Relaxed structures: amorphous Si51Ti22Al21B6 oxide

A learned potential made each cell by melting and quenching, and DFT then relaxed it at 0 K.

A cell of the glass, with its volume free (Al7B3O65Si18Ti7), relaxed in r2SCAN+rVV10:
100
Lattice="10.6948 0 0 0 10.6948 0 0 0 10.6948" pbc="T T T"
O 0.279 5.832 0.007
O 9.375 2.468 0.31
O 3.394 1.019 0.383
Si 7.38 5.753 0.38
O 5.881 10.218 0.512
O 6.01 2.482 0.588
O 1.502 2.87 0.587
Al 1.647 4.648 0.553
O 4.526 7.697 0.906
Ti 9.251 0.779 1.103
O 8.541 6.452 1.279
O 6.256 5.122 1.37
Si 10.115 6.152 1.381
O 10.391 10.195 1.828
O 7.76 0.499 2.041
Al 3.756 1.478 2.049
O 10.317 4.671 2.007
O 0.097 7.447 2.03
Si 6.271 10.518 2.027
Ti 6.24 3.448 2.128
O 2.196 5.152 2.143
B 3.988 8.018 2.102
O 3.231 9.21 2.152
O 3.878 3.175 2.339
O 8.022 3.304 2.371
O 5.168 0.793 2.71
Si 10.429 8.856 2.748
O 2.196 0.833 2.905
O 10.355 2.215 2.925
O 6.341 9.168 2.946
Si 9.47 3.661 2.958
Si 2.914 4.185 3.159
O 4.119 7.253 3.233
Si 2.413 9.854 3.377
O 9.07 8.621 3.569
Si 1.018 1.793 3.723
O 1.031 9.133 3.696
O 5.875 3.326 3.971
O 1.82 3.202 4.074
Ti 7.377 8.315 4.134
O 9.37 4.385 4.343
O 6.545 6.691 4.331
O 3.596 4.832 4.486
Ti 4.779 6.427 4.701
O 3.341 9.919 4.676
O 0.715 0.872 4.978
Si 5.653 3.222 5.547
O 1.724 6.079 5.616
Al 9.482 5.259 5.813
O 10.031 6.932 5.834
O 7.201 9.048 5.753
Ti 2.015 4.383 5.998
O 4.309 7.627 5.978
O 4.342 2.442 6.138
O 5.709 4.807 6.079
O 6.871 2.425 6.267
Ti 3.383 9.167 6.295
O 1.651 8.571 6.397
O 0.125 4.294 6.52
Si 0.797 7.152 6.497
O 8.054 4.871 6.695
O 5.118 10.311 6.729
Ti 0.982 0.686 6.803
O 9.483 2.226 6.837
B 6.821 5.369 6.754
Si 6.645 9.79 7.067
O 2.743 0.238 7.162
O 1.116 2.409 7.233
Al 4.29 1.121 7.297
Si 7.985 1.859 7.252
O 7.672 0.295 7.404
B 10.522 3.134 7.375
O 2.991 4.554 7.439
O 6.563 6.505 7.426
O 10.527 10.456 7.834
O 0.805 6.693 8.017
O 6.535 8.856 8.376
O 10.191 3.531 8.725
Si 6.147 7.318 8.721
O 7.717 2.512 8.814
O 5.194 1.163 8.871
O 5.114 3.913 8.896
Si 3.504 4.017 8.896
O 2.899 2.452 9.03
O 4.581 7.082 9.021
O 3.77 9.422 9.52
Si 10.538 10.223 9.452
Al 6.012 2.603 9.557
Al 0.821 7.216 9.632
Si 8.959 3.313 9.721
O 10.668 8.696 9.825
O 1.052 0.584 9.928
O 2.866 4.866 10.059
O 6.927 6.891 10.055
Al 4.655 0.036 10.151
O 9.152 0.039 10.162
O 8.101 4.6 10.171
Si 3.759 7.925 10.152
Si 2.095 1.763 10.288
O 2.295 7.451 10.421

A cell of the glass, with its volume free (Al7BO64Si18Ti8), relaxed in r2SCAN+rVV10:
98
Lattice="11.1121 0 0 0 11.1121 0 0 0 11.1121" pbc="T T T"
Ti 10.833 0.87 0.081
O 1.585 1.198 0.053
O 10.467 10.235 0.108
O 4.187 2.143 0.17
O 5.313 4.321 0.307
Al 2.314 7.804 0.266
O 6.101 9.608 0.35
O 2.572 6.158 0.811
O 8.303 9.051 0.876
Ti 5.968 2.687 1.125
Si 1.504 5.003 1.137
O 7.234 5.924 1.077
Si 9.865 9.209 1.249
O 1.418 8.977 1.302
O 10.176 1.854 1.438
O 2.179 3.529 1.375
O 10.354 7.663 1.446
O 3.762 8.59 1.387
Ti 2.984 1.806 1.501
Al 5.455 8.9 1.77
O 2.939 0.028 1.855
Si 2.625 9.572 2.17
O 4.862 1.763 2.432
O 0.623 5.421 2.447
O 7.031 3.178 2.566
Si 7.253 6.324 2.648
O 6.532 7.781 2.746
O 9.964 9.993 2.66
Ti 10.525 6.661 2.93
Si 10.313 1.866 3.052
O 8.768 6.22 3.188
O 5.326 9.75 3.281
O 0.615 1.127 3.467
O 6.278 5.387 3.548
O 10.393 3.359 3.649
O 9.125 1.064 3.778
O 2.928 2.049 3.794
O 2.657 9.471 3.788
Si 4.55 1.842 4.05
Si 6.655 3.887 4.015
Si 9.208 10.56 3.992
O -0.001 7.86 4.188
O 7.764 10.011 4.213
Al 6.536 8.813 4.334
Al 4.134 10.08 4.496
O 5.359 3.111 4.623
Si 1.647 1.486 4.679
O 4.626 0.566 4.98
Si 10.934 3.643 5.16
O 7.746 4.004 5.204
O 10.213 10.215 5.254
O 11.027 5.218 5.384
O 7.323 7.672 5.412
O 1.183 2.824 5.456
O 4.994 8.999 5.646
O 1.913 0.277 5.704
Ti 11.102 8.725 5.726
O 9.89 2.963 6.214
Si 8.57 3.801 6.583
O 1.167 7.355 6.574
O 9.739 7.666 6.579
Al 10.753 6.128 6.832
Si 8.084 8.007 6.765
Si 4.628 8.808 7.229
O 7.988 9.596 7.172
O 9.163 5.17 7.34
Al 1.965 10.698 7.298
O 3.07 9.299 7.392
O 7.69 3.136 7.724
O 4.673 7.268 7.747
O 0.649 9.511 7.673
O 7.55 7.186 8.026
O 5.565 9.686 8.191
Ti 1.51 7.981 8.277
O 0.474 6.094 8.415
Si 7.104 10.164 8.405
O 7.049 0.667 8.458
O 2.177 0.684 8.566
O 5.06 2.751 8.81
Al 8.302 5.857 8.799
Ti 6.793 2.315 9.053
O 3.873 5.265 9.229
Si 4.346 6.801 9.273
O 10.96 1.649 9.539
O 2.231 3.14 9.473
Si 1.503 1.716 9.554
O 7.171 4.869 9.705
O 3.13 7.82 9.697
O 7.786 9.676 9.78
Ti 3.94 3.582 9.92
O 9.494 6.339 9.938
Si 11.071 6.231 9.99
O 0.795 7.66 10.167
O 5.529 6.84 10.401
O 7.032 2.126 10.926
Si 6.342 5.518 10.925
O 0.46 5.04 10.964
B 7.377 9.458 11.066

A cell of the glass, with its volume free (Al8B2O67Si18Ti8), relaxed in r2SCAN+rVV10:
103
Lattice="10.9931 0 0 0 10.9931 0 0 0 10.9931" pbc="T T T"
Si 7.236 10.415 0.189
O 8.531 7.622 0.341
O 5.065 6.319 0.442
Si 1.492 1.056 0.479
O 5.345 3.672 0.664
O 10.925 1.281 0.812
O 0.422 7.196 0.821
O 5.982 9.606 0.764
O 8.452 3.273 0.865
Al 1.802 4.057 0.947
O 2.379 2.333 1.142
O 2.707 5.491 1.249
O 8.418 10.764 1.195
O 2.022 10.752 1.386
O 7.887 5.563 1.817
Si 4.048 6.253 1.764
Al 9.766 0.583 1.912
Si 8.301 7.128 1.852
B 0.045 7.496 2.081
O 4.059 7.806 2.233
Al 5.602 8.636 2.166
Si 8.281 4.094 2.275
Al 5.303 3.744 2.389
O 1.064 3.726 2.584
O 9.777 7.29 2.571
O 7.08 7.827 2.552
O 10.697 10.262 2.67
O 4.723 5.284 2.88
Ti 1.344 9.973 2.902
O 4.371 2.419 3.045
O 1.018 8.007 2.963
O 6.978 3.469 3.125
Ti 2.628 2.409 3.192
O 9.561 4.264 3.211
O 9.582 1.597 3.342
O 7.096 0.791 3.743
O 5.607 9.646 3.674
Si 0.086 4.243 3.78
O 1.936 0.791 3.909
O 0.535 5.665 4.322
O 8.37 9.503 4.265
Si 7.015 10.314 4.288
Al 6.885 2.288 4.505
O 2.512 3.413 4.708
Si 9.774 1.932 4.881
Ti 0.816 7.408 4.863
O 1.454 9.628 4.936
O 10.979 3.079 4.991
Al 4.821 9.576 5.3
Si 2.18 0.034 5.394
O 8.381 2.687 5.484
O 10.302 7.74 5.636
O 3.739 10.848 5.58
O 5.657 2.102 5.676
O 4.419 7.994 5.693
Al 8.909 8.716 5.688
O 10.039 0.705 5.866
O 6.408 10.217 5.884
O 2.006 7.054 6.142
Ti 1.926 3.085 6.387
O 1.654 1.075 6.592
Si 3.528 7.068 6.626
O 7.566 7.958 6.562
O 4.146 5.572 6.736
O 8.425 5.38 7.012
O 9.05 9.887 6.998
B 9.932 10.954 7.047
Si 5.108 2.601 7.074
O 3.546 2.899 7.152
Ti 8.449 3.577 7.28
O 6.071 3.961 7.3
O 1.283 4.333 7.441
Si 7.76 6.731 7.604
O 10.02 3.274 7.709
Ti 7.031 9.863 7.698
Si 5.221 5.245 7.891
O 7.542 0.617 7.993
O 2.544 10.041 8.042
O 10.697 0.152 8.116
O 6.256 6.455 8.11
O 3.602 7.552 8.186
Al 1.394 0.351 8.335
O 5.376 1.814 8.473
O 5.475 9.613 8.472
O 8.691 7.339 8.762
Ti 0.291 4.73 9.02
Si 6.807 1.5 9.129
Ti 3.542 9.062 9.073
O 7.809 2.834 9.216
O 4.617 4.81 9.321
O 0.727 6.484 9.294
O 9.569 4.691 9.821
O 7.922 9.611 9.821
O 1.812 0.928 9.903
Si 8.975 8.339 9.985
O 10.542 8.751 9.983
O 7.061 5.025 10.272
Si 0.81 7.737 10.32
O 2.234 8.518 10.292
O 1.109 3.974 10.36
Si 8.275 3.977 10.383
O 6.671 0.816 10.547
Si 5.49 4.949 10.696

A cell of the glass, with its volume free (Al8B2O67Si18Ti8), relaxed in r2SCAN+rVV10:
103
Lattice="11.01 0 0 0 11.01 0 0 0 11.01" pbc="T T T"
Si 9.168 2.317 0.149
O 10.88 6.265 0.498
Si 4.94 10.102 0.65
O 10.407 10.489 0.572
Si 6.281 1.798 0.658
O 5.768 8.724 0.811
Si 2.451 8.575 1.028
Si 7.32 8.383 1.159
O 3.456 9.886 1.175
O 5.728 0.386 1.271
O 3.382 2.144 1.439
O 9.645 2.234 1.71
O 3.079 7.321 1.758
O 6.646 2.82 1.864
O 1.12 9.072 1.868
O 7.845 9.72 1.935
Si 0.313 10.45 1.899
O 1.329 0.708 2.04
O 7.634 7.175 2.195
Si 2.708 1.293 2.629
O 3.607 4.672 2.774
Al 3.231 6.295 3.116
O 10.298 10.793 3.14
O 3.68 0.253 3.38
Ti 9.653 1.453 3.365
O 7.876 1.011 3.582
Ti 6.913 2.915 3.62
O 10.334 6.994 3.626
Ti 7.34 10.151 3.65
O 6.403 4.608 3.788
Ti 8.602 7.393 3.751
O 2.405 2.377 3.887
O 5.828 9.113 3.86
Al 3.789 3.592 4.042
O 4.662 6.843 4.145
O 5.193 2.402 4.179
O 1.892 6.49 4.239
O 8.726 3.185 4.454
O 8.451 9.082 4.494
O 10.957 4.664 4.579
Si 0.381 6.234 4.614
Al 4.596 0.809 4.737
O 10.884 2.042 4.81
Si 4.942 8.259 4.909
O 7.79 6.385 4.973
Ti 6.112 5.707 5.161
O 6.134 0.15 5.298
Si 10.128 3.475 5.269
O 4.11 4.553 5.519
O 3.752 9.124 5.524
Ti 1.722 1.362 5.629
O 1.395 10.651 5.68
O 3.475 1.292 5.991
O 0.031 6.762 6.128
O 5.735 7.548 6.203
Al 2.457 9.57 6.543
O 6.473 4.744 6.712
Si 6.677 0.257 6.826
O 10.174 3.592 6.881
O 8.154 10.63 6.888
O 1.933 4.297 6.976
Si 3.485 4.648 7.019
O 10.307 9.148 7.047
O 6.619 1.795 7.315
Si 0.133 7.791 7.343
O 1.239 1.766 7.473
O 1.744 8.22 7.505
O 3.74 6.137 7.675
O 5.731 10.29 7.703
Al 0.664 3.422 7.768
Al 5.199 7.108 7.816
Si 8.954 9.576 7.824
Ti 6.141 3.457 7.915
O 4.347 3.618 7.988
O 3.097 10.546 7.972
O 8.146 8.192 8.113
O 4.2 8.363 8.589
Si 4.483 9.972 8.643
Al 1.954 0.718 8.725
O 10.753 7.212 8.775
Al 2.585 7.478 9.017
O 6.291 6.696 9.061
O 9.177 10.291 9.25
O 0.739 10.674 9.271
O 7.157 3.958 9.353
Si 7.757 7.234 9.358
O 0.789 3.963 9.481
O 8.682 5.83 9.519
O 1.916 5.931 9.591
B 8.248 4.533 9.841
O 2.795 1.559 9.916
B 2.003 4.608 9.888
Ti 10.77 5.772 9.981
Si 10.404 10.97 10.048
O 10.174 1.586 10.132
O 4.838 10.504 10.084
O 2.261 8.393 10.45
O 3.013 4.052 10.574
O 5.181 2.45 10.661
O 9.16 3.905 10.666
O 8 8.022 10.741
O 7.715 1.619 10.927
Si 3.555 2.545 10.89
